Relaxed structures: CaIn2Ir4Ge4

The outermost plane of Ge on both faces of a (001) film of CaIn2Ir4Ge4 was replaced by Si, Sn or Pb. The film has 33 atoms in its cell. They relaxed, at the in-plane lattice that an earlier step gave it.

A (001) film of CaIn2Ir4Ge4, about 13 Å thick (on the ordered crystal's own axes), relaxed in PBEsol:
33
Lattice="6.8709 0 0 0 6.8709 0 0 0 25.1898" pbc="T T F"
Ge 5.895 0.976 6.406
Ge 0.976 5.895 6.406
Ir 1.24 1.24 7.524
Ir 5.63 5.63 7.524
In 3.435 0 8.003
In 0 3.435 8.003
Ca 3.435 3.435 8.165
Ir 5.799 1.072 9.092
Ir 1.072 5.799 9.092
Ge 1.265 1.265 9.942
Ge 5.606 5.606 9.942
Ge 4.686 2.185 10.859
Ge 2.185 4.686 10.859
Ir 2.337 2.337 11.74
Ir 4.534 4.534 11.74
Ca 0 0 12.595
In 3.435 0 12.595
In 0 3.435 12.595
Ir 4.534 2.337 13.449
Ir 2.337 4.534 13.449
Ge 2.185 2.185 14.331
Ge 4.686 4.686 14.331
Ge 5.606 1.265 15.248
Ge 1.265 5.606 15.248
Ir 1.072 1.072 16.098
Ir 5.799 5.799 16.098
Ca 3.435 3.435 17.025
In 3.435 0 17.187
In 0 3.435 17.187
Ir 5.63 1.24 17.666
Ir 1.24 5.63 17.666
Ge 0.976 0.976 18.784
Ge 5.895 5.895 18.784

A (001) film of CaIn2Ir4Ge4, about 13 Å thick (on the ordered crystal's own axes), relaxed in r2SCAN:
33
Lattice="6.8709 0 0 0 6.8709 0 0 0 25.1898" pbc="T T F"
Ge 5.897 0.974 6.372
Ge 0.974 5.897 6.372
Ir 1.232 1.232 7.503
Ir 5.639 5.639 7.503
In 3.435 0 7.955
In 0 3.435 7.955
Ca 3.435 3.435 8.13
Ir 5.791 1.079 9.091
Ir 1.079 5.791 9.091
Ge 1.265 1.265 9.92
Ge 5.606 5.606 9.92
Ge 4.68 2.191 10.855
Ge 2.191 4.68 10.855
Ir 2.331 2.331 11.73
Ir 4.54 4.54 11.73
Ca 0 0 12.595
In 3.435 0 12.595
In 0 3.435 12.595
Ir 4.54 2.331 13.46
Ir 2.331 4.54 13.46
Ge 2.191 2.191 14.335
Ge 4.68 4.68 14.335
Ge 5.606 1.265 15.269
Ge 1.265 5.606 15.269
Ir 1.079 1.079 16.099
Ir 5.791 5.791 16.099
Ca 3.435 3.435 17.06
In 3.435 0 17.235
In 0 3.435 17.235
Ir 5.639 1.232 17.686
Ir 1.232 5.639 17.686
Ge 0.974 0.974 18.818
Ge 5.897 5.897 18.818

A (001) film of CaIn2Ir4Ge4, about 13 Å thick (on the ordered crystal's own axes), with Si for the outermost Ge, relaxed in PBEsol:
33
Lattice="6.8709 0 0 0 6.8709 0 0 0 25.3871" pbc="T T F"
Si 5.963 0.908 6.704
Si 0.908 5.963 6.704
Ir 1.258 1.258 7.596
Ir 5.613 5.613 7.596
In 3.435 0 8.122
In 0 3.435 8.122
Ca 3.435 3.435 8.225
Ir 5.795 1.076 9.187
Ir 1.076 5.795 9.187
Ge 1.271 1.271 10.033
Ge 5.6 5.6 10.033
Ge 4.674 2.197 10.953
Ge 2.197 4.674 10.953
Ir 2.332 2.332 11.847
Ir 4.539 4.539 11.847
Ca 0 0 12.694
In 3.435 0 12.694
In 0 3.435 12.694
Ir 4.539 2.332 13.541
Ir 2.332 4.539 13.541
Ge 2.197 2.197 14.434
Ge 4.674 4.674 14.434
Ge 5.6 1.271 15.354
Ge 1.271 5.6 15.354
Ir 1.076 1.076 16.201
Ir 5.795 5.795 16.201
Ca 3.435 3.435 17.162
In 3.435 0 17.265
In 0 3.435 17.265
Ir 5.613 1.258 17.791
Ir 1.258 5.613 17.791
Si 0.908 0.908 18.683
Si 5.963 5.963 18.683

A (001) film of CaIn2Ir4Ge4, about 13 Å thick (on the ordered crystal's own axes), with Si for the outermost Ge, relaxed in r2SCAN:
33
Lattice="6.8709 0 0 0 6.8709 0 0 0 25.3871" pbc="T T F"
Si 5.967 0.904 6.668
Si 0.904 5.967 6.668
Ir 1.248 1.248 7.586
Ir 5.623 5.623 7.586
In 3.435 0 8.045
In 0 3.435 8.045
Ca 3.435 3.435 8.188
Ir 5.79 1.081 9.181
Ir 1.081 5.79 9.181
Ge 1.271 1.271 10.015
Ge 5.6 5.6 10.015
Ge 4.67 2.201 10.947
Ge 2.201 4.67 10.947
Ir 2.327 2.327 11.836
Ir 4.544 4.544 11.836
Ca 0 0 12.694
In 3.435 0 12.694
In 0 3.435 12.694
Ir 4.544 2.327 13.551
Ir 2.327 4.544 13.551
Ge 2.201 2.201 14.44
Ge 4.67 4.67 14.44
Ge 5.6 1.271 15.372
Ge 1.271 5.6 15.372
Ir 1.081 1.081 16.207
Ir 5.79 5.79 16.207
Ca 3.435 3.435 17.199
In 3.435 0 17.342
In 0 3.435 17.342
Ir 5.623 1.248 17.801
Ir 1.248 5.623 17.801
Si 0.904 0.904 18.719
Si 5.967 5.967 18.719

A (001) film of CaIn2Ir4Ge4, about 13 Å thick (on the ordered crystal's own axes), with Sn for the outermost Ge, relaxed in PBEsol:
33
Lattice="6.8709 0 0 0 6.8709 0 0 0 25.3871" pbc="T T F"
Sn 5.759 1.112 6.243
Sn 1.112 5.759 6.243
Ir 1.214 1.214 7.61
Ir 5.657 5.657 7.61
In 3.435 0 8.136
In 0 3.435 8.136
Ca 3.435 3.435 8.316
Ir 5.796 1.074 9.202
Ir 1.074 5.796 9.202
Ge 1.261 1.261 10.039
Ge 5.61 5.61 10.039
Ge 4.693 2.177 10.97
Ge 2.177 4.693 10.97
Ir 2.34 2.34 11.831
Ir 4.531 4.531 11.831
Ca 0 0 12.694
In 3.435 0 12.694
In 0 3.435 12.694
Ir 4.531 2.34 13.556
Ir 2.34 4.531 13.556
Ge 2.177 2.177 14.418
Ge 4.693 4.693 14.418
Ge 5.61 1.261 15.348
Ge 1.261 5.61 15.348
Ir 1.074 1.074 16.185
Ir 5.796 5.796 16.185
Ca 3.435 3.435 17.072
In 3.435 0 17.251
In 0 3.435 17.251
Ir 5.657 1.214 17.777
Ir 1.214 5.657 17.777
Sn 1.112 1.112 19.144
Sn 5.759 5.759 19.144

A (001) film of CaIn2Ir4Ge4, about 13 Å thick (on the ordered crystal's own axes), with Sn for the outermost Ge, relaxed in r2SCAN:
33
Lattice="6.8709 0 0 0 6.8709 0 0 0 25.3871" pbc="T T F"
Sn 5.765 1.106 6.199
Sn 1.106 5.765 6.199
Ir 1.211 1.211 7.59
Ir 5.66 5.66 7.59
In 3.435 0 8.095
In 0 3.435 8.095
Ca 3.435 3.435 8.284
Ir 5.788 1.083 9.198
Ir 1.083 5.788 9.198
Ge 1.258 1.258 10.022
Ge 5.613 5.613 10.022
Ge 4.687 2.184 10.965
Ge 2.184 4.687 10.965
Ir 2.333 2.333 11.822
Ir 4.538 4.538 11.822
Ca 0 0 12.694
In 3.435 0 12.694
In 0 3.435 12.694
Ir 4.538 2.333 13.565
Ir 2.333 4.538 13.565
Ge 2.184 2.184 14.422
Ge 4.687 4.687 14.422
Ge 5.613 1.258 15.365
Ge 1.258 5.613 15.365
Ir 1.083 1.083 16.189
Ir 5.788 5.788 16.189
Ca 3.435 3.435 17.103
In 3.435 0 17.292
In 0 3.435 17.292
Ir 5.66 1.211 17.798
Ir 1.211 5.66 17.798
Sn 1.106 1.106 19.188
Sn 5.765 5.765 19.188

A (001) film of CaIn2Ir4Ge4, about 13 Å thick (on the ordered crystal's own axes), with Pb for the outermost Ge, relaxed in PBEsol:
33
Lattice="6.8709 0 0 0 6.8709 0 0 0 25.3871" pbc="T T F"
Pb 5.704 1.167 6.122
Pb 1.167 5.704 6.122
Ir 1.213 1.213 7.613
Ir 5.658 5.658 7.613
In 3.435 0 8.141
In 0 3.435 8.141
Ca 3.435 3.435 8.372
Ir 5.797 1.074 9.205
Ir 1.074 5.797 9.205
Ge 1.256 1.256 10.042
Ge 5.615 5.615 10.042
Ge 4.7 2.17 10.978
Ge 2.17 4.7 10.978
Ir 2.341 2.341 11.829
Ir 4.53 4.53 11.829
Ca 0 0 12.694
In 3.435 0 12.694
In 0 3.435 12.694
Ir 4.53 2.341 13.559
Ir 2.341 4.53 13.559
Ge 2.17 2.17 14.409
Ge 4.7 4.7 14.409
Ge 5.615 1.256 15.345
Ge 1.256 5.615 15.345
Ir 1.074 1.074 16.182
Ir 5.797 5.797 16.182
Ca 3.435 3.435 17.015
In 3.435 0 17.246
In 0 3.435 17.246
Ir 5.658 1.213 17.774
Ir 1.213 5.658 17.774
Pb 1.167 1.167 19.265
Pb 5.704 5.704 19.265

A (001) film of CaIn2Ir4Ge4, about 13 Å thick (on the ordered crystal's own axes), with Pb for the outermost Ge, relaxed in r2SCAN:
33
Lattice="6.8709 0 0 0 6.8709 0 0 0 25.3871" pbc="T T F"
Pb 5.708 1.163 6.069
Pb 1.163 5.708 6.069
Ir 1.209 1.209 7.59
Ir 5.661 5.661 7.59
In 3.435 0 8.1
In 0 3.435 8.1
Ca 3.435 3.435 8.355
Ir 5.789 1.082 9.202
Ir 1.082 5.789 9.202
Ge 1.252 1.252 10.025
Ge 5.619 5.619 10.025
Ge 4.695 2.176 10.976
Ge 2.176 4.695 10.976
Ir 2.334 2.334 11.819
Ir 4.537 4.537 11.819
Ca 0 0 12.694
In 3.435 0 12.694
In 0 3.435 12.694
Ir 4.537 2.334 13.569
Ir 2.334 4.537 13.569
Ge 2.176 2.176 14.411
Ge 4.695 4.695 14.411
Ge 5.619 1.252 15.362
Ge 1.252 5.619 15.362
Ir 1.082 1.082 16.185
Ir 5.789 5.789 16.185
Ca 3.435 3.435 17.032
In 3.435 0 17.287
In 0 3.435 17.287
Ir 5.661 1.209 17.797
Ir 1.209 5.661 17.797
Pb 1.163 1.163 19.319
Pb 5.708 5.708 19.319
